Relaxed crystal structures

In5Sn2Bi5 (C2/m), relaxed in r2SCAN+rVV10:
{"group": "C2/m", "cell": {"a": 11.89, "b": 5.439, "c": 11.631, "beta": 113.09}, "sites": [["In", "2a", 0, 0, 0], ["In", "4i", 0.221, 0, 0.5503], ["In", "4i", 0.2405, 0, 0.2593], ["Sn", "4i", 0.464, 0, 0.7963], ["Bi", "2d", 0, 0.5, 0.5], ["Bi", "4i", 0.028, 0, 0.6965], ["Bi", "4i", 0.2972, 0, 0.9499]]}

Ca4MgSn3 (I4/mcm), relaxed in r2SCAN+rVV10:
{"group": "I4/mcm", "cell": {"a": 12.249, "c": 6.008}, "sites": [["Ca", "16k", 0.0834, 0.218, 0], ["Mg", "4b", 0, 0.5, 0.25], ["Sn", "4a", 0, 0, 0.25], ["Sn", "8h", 0.1514, 0.6514, 0]]}

Ca4MgSn3 (I4/mcm), relaxed in r2SCAN+rVV10:
{"group": "I4/mcm", "cell": {"a": 7.7, "c": 16.076}, "sites": [["Ca", "16l", 0.1747, 0.6747, 0.1437], ["Mg", "4c", 0, 0, 0], ["Sn", "4a", 0, 0, 0.25], ["Sn", "8h", 0.369, 0.869, 0]]}

La10Sn4O3 (I4/mmm), relaxed in PBEsol:
{"group": "I4/mmm", "cell": {"a": 4.943, "c": 36.629}, "sites": [["La", "4c", 0, 0.5, 0], ["La", "4e", 0, 0, 0.0686], ["La", "4e", 0, 0, 0.2118], ["La", "8g", 0, 0.5, 0.136], ["Sn", "4e", 0, 0, 0.3009], ["Sn", "4e", 0, 0, 0.432], ["O", "2a", 0, 0, 0], ["O", "4e", 0, 0, 0.1391]]}

ThCoSn (P-62m), relaxed in r2SCAN+rVV10:
{"group": "P-62m", "cell": {"a": 7.304, "c": 4.043}, "sites": [["Th", "3f", 0.4146, 0, 0], ["Co", "1a", 0, 0, 0], ["Co", "2d", "1/3", "2/3", 0.5], ["Sn", "3g", 0.7524, 0, 0.5]]}

LaTlSn2 (P4/mmm), relaxed in r2SCAN+rVV10:
{"group": "P4/mmm", "cell": {"a": 4.764, "c": 4.859}, "sites": [["La", "1a", 0, 0, 0], ["Tl", "1c", 0.5, 0.5, 0], ["Sn", "2e", 0, 0.5, 0.5]]}
